Relaxed structures: Ta5VRhNi

The Ni and Rh atoms of Ta5VRhNi were arranged in different patterns on the sites that they share. All patterns used one cell of 24 atoms with 6 of these sites, and the atoms and the lattice relaxed.

Ta5VRhNi (P1), relaxed in r2SCAN:
24
Lattice="5.0647 -0.0002 4.9892 0 5.0805 4.9891 -5.0623 -5.0785 4.987" pbc="T T T"
Ni 0 0 0.006
Ta -1.26 0.001 2.513
Ta 1.261 -0.001 2.512
V -0.001 2.541 3.744
Ta -2.532 -1.268 4.972
Ni 0.001 0.001 4.994
Ta 2.534 1.269 4.974
Ta 0.002 -2.54 6.226
Ta 0.001 2.54 6.227
Rh -2.531 -2.539 7.477
Ta -3.802 0.001 7.5
Ta -1.259 0.002 7.502
Ta 1.262 0 7.501
Rh 2.532 2.54 7.478
V 0.001 -2.538 8.731
V 0 2.542 8.732
Ta -2.531 -1.267 9.961
Ni 0.002 0.001 9.983
Ta -2.529 1.27 9.962
Ta 2.535 1.269 9.963
Ta 2.532 3.812 9.962
Ta 0.003 -2.539 11.214
Ta -1.259 0.002 12.49
Rh 2.533 2.541 12.467

Ta5VRhNi (P1), relaxed in PBEsol:
24
Lattice="5.0389 -0.0003 4.9571 0.0001 5.0548 4.9568 -5.037 -5.0536 4.9555" pbc="T T T"
Ni 0 0 0.003
Ta -1.254 0.001 2.497
Ta 1.254 -0.001 2.495
V -0.001 2.529 3.717
Ta -2.52 -1.262 4.942
Ta 2.521 1.263 4.944
Ni 0.001 0 4.959
Ta 0.002 -2.528 6.187
Ta 0.001 2.527 6.187
Rh -2.518 -2.527 7.432
Rh 2.52 2.527 7.433
Ta -3.783 0 7.451
Ta -1.253 0.001 7.453
Ta 1.255 0 7.452
V 0 -2.526 8.674
V 0 2.529 8.674
Ta -2.519 -1.262 9.898
Ni 0.001 0.001 9.916
Ta -2.516 1.264 9.9
Ta 2.522 1.263 9.9
Ta 2.519 3.792 9.899
Ta 0.002 -2.527 11.143
Ta -1.253 0.001 12.41
Rh 2.52 2.528 12.389

Ta5VRhNi (P1), P1 order with 58% unlike pairs, relaxed in PBEsol:
24
Lattice="5.044 0 4.9555 0.0001 5.0493 4.9553 -5.0452 -5.0507 4.9566" pbc="T T T"
Ta -1.257 -0.032 2.493
Ta 1.257 -0.008 2.504
V -0.005 2.517 3.713
Ta -2.492 -1.266 4.913
Ta 2.51 1.263 4.948
Ta 2.525 -1.264 4.968
Ni 0.006 -0.002 4.952
Ta 0.021 -2.502 6.191
Ta -0.024 2.526 6.192
Rh -2.521 -2.519 7.423
Ta -1.259 0.027 7.423
Ta 1.258 -0.018 7.427
Rh 2.525 2.521 7.436
V 0.01 -2.535 8.675
V -0.011 2.544 8.672
Ni 0 -5.041 9.917
Ta -2.554 -1.263 9.896
Rh -0.001 -0.003 9.914
Ta -2.536 1.263 9.879
Ta 2.549 1.262 9.909
Ta 0 -2.547 11.146
Ta -1.259 0.002 12.433
Ta 1.256 0.02 12.415
Ni 2.511 2.515 12.392

Ta5VRhNi (P1), P1 order with 50% unlike pairs, relaxed in r2SCAN:
24
Lattice="5.0706 0.0001 4.9887 0.0003 5.0756 4.9885 -5.0693 -5.0746 4.9872" pbc="T T T"
Ta 1.262 -0.025 2.529
V -0.018 2.524 3.744
Ni -5.063 -5.061 4.993
Ta -2.553 -3.805 4.986
Ta -2.519 -1.269 4.96
Ni -0.006 -0.013 4.997
Ta 2.519 1.269 4.99
Ta 0.012 -2.525 6.232
Ta 0.016 2.553 6.231
Rh -2.531 -2.54 7.481
Ta -3.804 -0.011 7.513
Ta -1.265 0.01 7.483
Ta 1.266 0.04 7.466
Ta 3.809 0.024 7.485
Ni 2.536 2.541 7.475
V -0.008 -2.551 8.727
V 0.033 2.565 8.73
Ta 2.572 1.272 9.923
Ta 2.55 3.806 9.942
Ta -2.566 -1.269 9.992
Rh 0.001 -0.001 9.979
Ta -0.029 -2.563 11.22
Ta -1.264 -0.033 12.517
Rh 2.533 2.54 12.461

Ta5VRhNi (P1), P1 order with 50% unlike pairs, relaxed in PBEsol:
24
Lattice="5.0444 0 4.9554 0.0001 5.0497 4.9553 -5.044 -5.0494 4.955" pbc="T T T"
Ta 1.256 -0.026 2.513
V -0.017 2.51 3.718
Ta -2.508 -1.263 4.928
Ni -5.036 -5.036 4.954
Ta -2.541 -3.786 4.954
Ni -0.008 -0.015 4.961
Ta 2.506 1.263 4.958
Ta 0.012 -2.512 6.19
Ta 0.017 2.54 6.189
Rh -2.519 -2.527 7.434
Ta -1.259 0.011 7.434
Ta 1.259 0.04 7.415
Ta 3.789 0.022 7.433
Ni 2.525 2.527 7.431
Ta -3.786 -0.011 7.462
V -0.011 -2.537 8.669
V 0.031 2.553 8.672
Ta -2.553 -1.264 9.928
Rh 0.001 0 9.912
Ta 2.559 1.265 9.859
Ta 2.538 3.786 9.878
Ta -0.03 -2.553 11.147
Ta -1.258 -0.033 12.434
Rh 2.519 2.526 12.381
